Relaxed crystal structures

LiBi4Nb3O14 (C2/c), relaxed in r2SCAN:
{"group": "C2/c", "cell": {"a": 13.081, "b": 7.699, "c": 12.184, "beta": 101.71}, "sites": [["Li", "4e", 0, 0.0295, 0.25], ["Bi", "8f", 0.1162, 0.108, 0.0071], ["Bi", "8f", 0.1167, 0.3591, 0.4787], ["Nb", "4e", 0, 0.63, 0.25], ["Nb", "8f", 0.2481, 0.1251, 0.7598], ["O", "8f", 0.0033, 0.3554, 0.9148], ["O", "8f", 0.0174, 0.0911, 0.4105], ["O", "8f", 0.1075, 0.167, 0.7799], ["O", "8f", 0.1114, 0.4665, 0.2707], ["O", "8f", 0.2018, 0.147, 0.5874], ["O", "8f", 0.2036, 0.1463, 0.2173], ["O", "8f", 0.2091, 0.4468, 0.0885]]}
